Relaxed surfaces of SrSn2O5 (Cmcm)

Miller indices refer to the conventional cell with roughly a = 3.2 Å, b = 10.5 Å, c = 12.7 Å. A slab's termination, or an adsorbate's site, needn't be the most stable one. Unless it was free, the lattice is the bulk crystal's, which may come from another functional.

A (021) slab (60 O, 24 Sn and 12 Sr atoms), relaxed in r2SCAN:
96
Lattice="6.3425 0 0 1.5856 13.6165 0 0 0 30.0289" pbc="T T F"
O 6.367 3.073 7.462
O 2.496 4.73 7.828
O 4.361 0.371 8.213
Sr 1.672 6.976 8.225
O 1.426 0.861 8.464
Sn 5.872 1.46 8.541
Sn 1.76 3.111 8.621
O 4.559 11.629 8.722
O 2.989 8.967 8.752
O 6.297 8.974 8.76
O 1.452 11.747 8.768
Sr 4.7 4.552 9.016
Sn 4.63 9.769 9.647
Sn 6.096 12.609 9.709
Sn 3.046 12.706 9.676
Sn 1.466 9.909 9.765
O 3.206 2.845 9.944
O 6.422 2.841 10.015
O 6.328 6.229 10.119
O 3.163 6.297 10.17
O 6.09 0.13 10.533
O 6.193 10.842 10.778
O 3.036 10.867 10.776
O 4.567 13.511 10.795
O 1.506 8.579 11.363
O 4.684 8.634 11.358
Sn 1.557 6.559 11.461
Sn 4.734 6.646 11.456
Sr 4.68 1.943 11.741
Sr 1.569 1.855 11.758
O 4.72 4.658 12.143
O 1.552 4.633 12.199
O 6.302 6.747 12.855
O 3.139 6.752 12.872
Sr 3.097 9.484 13.029
Sr 6.276 9.463 13.053
O 3.124 2.738 13.517
O 6.287 2.723 13.493
Sn 3.133 4.779 13.605
Sn 6.303 4.762 13.596
O 1.52 11.395 13.874
O 4.695 11.382 13.886
O 1.524 0.453 13.978
O 4.692 0.456 13.975
O 1.539 4.926 14.92
O 4.72 4.921 14.909
Sn 3.111 12.218 14.912
Sn 6.277 12.22 14.917
Sn 6.278 1.419 15.046
O 1.54 8.72 15.046
Sn 3.109 1.419 15.058
O 4.723 8.715 15.058
O 4.694 13.183 15.994
O 7.865 13.184 15.986
O 4.694 2.246 16.091
O 1.519 2.253 16.081
Sn 3.136 8.86 16.359
Sn 6.303 8.88 16.375
O 3.127 10.901 16.453
O 6.289 10.918 16.474
Sr 3.094 4.177 16.921
Sr 6.271 4.151 16.923
O 3.139 6.887 17.094
O 6.306 6.894 17.11
O 1.557 9.01 17.767
O 4.721 8.977 17.827
Sr 4.683 11.702 18.228
Sr 1.573 11.785 18.208
Sn 4.738 6.982 18.51
Sn 1.559 7.086 18.503
O 4.684 4.995 18.607
O 1.499 5.064 18.592
O 1.4 0.124 19.175
O 3.039 2.801 19.195
O 6.174 2.765 19.19
O 6.095 13.518 19.442
O 3.165 7.334 19.796
O 6.334 7.413 19.844
O 3.215 10.796 20.027
O 6.424 10.8 19.954
Sn 1.425 3.762 20.192
Sn 6.203 0.926 20.294
Sn 2.937 1.031 20.266
Sn 4.641 3.831 20.316
Sr 4.707 9.078 20.941
O 4.621 1.932 21.21
O 1.377 1.97 21.24
O 2.988 4.642 21.21
O 6.273 4.702 21.198
Sn 1.766 10.525 21.346
Sn 5.869 12.161 21.443
O 7.763 12.769 21.511
Sr 1.691 6.659 21.745
O 4.378 13.273 21.769
O 2.506 8.907 22.137
O 6.371 10.545 22.508

A (010) slab (40 O, 16 Sn and 8 Sr atoms), relaxed in r2SCAN:
64
Lattice="6.3425 0 0 0 12.4264 0 0 0 27.909" pbc="T T F"
Sr 0 3.107 8.148
O 1.504 1.514 9.207
O 4.838 1.514 9.207
O 1.504 4.699 9.207
O 4.838 4.699 9.207
Sr 0 9.32 9.434
Sn 3.171 1.268 10.405
Sn 3.171 4.945 10.405
O 3.171 7.003 10.503
O 0 7.094 10.474
O 0 11.546 10.474
O 3.171 11.636 10.503
Sn 0 1.187 10.597
Sn 0 5.026 10.597
O 1.57 9.32 11.119
O 4.773 9.32 11.119
O 0 3.107 11.303
O 3.171 3.107 11.271
O 1.591 0.845 11.897
O 4.751 0.845 11.897
O 1.591 5.368 11.897
O 4.751 5.368 11.897
Sn 1.616 7.461 11.891
Sn 4.727 7.461 11.891
Sn 1.616 11.179 11.891
Sn 4.727 11.179 11.891
Sr 1.589 3.107 13.245
Sr 4.754 3.107 13.245
O 0 7.789 13.156
O 3.171 7.817 13.19
O 3.171 10.823 13.19
O 0 10.851 13.156
O 3.171 1.603 14.719
O 3.171 4.61 14.719
Sr 1.589 9.32 14.664
Sr 4.754 9.32 14.664
O 0 1.576 14.753
O 0 4.637 14.753
Sn 1.616 1.248 16.018
Sn 4.727 1.248 16.018
Sn 1.616 4.965 16.018
Sn 4.727 4.965 16.018
O 1.591 7.058 16.012
O 4.751 7.058 16.012
O 1.591 11.581 16.012
O 4.751 11.581 16.012
O 0 9.32 16.606
O 3.171 9.32 16.638
O 1.57 3.107 16.79
O 4.773 3.107 16.79
Sn 0 7.4 17.312
Sn 0 11.24 17.312
O 3.171 0.79 17.406
O 0 0.881 17.435
O 0 5.332 17.435
O 3.171 5.423 17.406
Sn 3.171 7.481 17.504
Sn 3.171 11.158 17.504
Sr 0 3.107 18.475
O 1.504 7.728 18.702
O 4.838 7.728 18.702
O 1.504 10.912 18.702
O 4.838 10.912 18.702
Sr 0 9.32 19.761
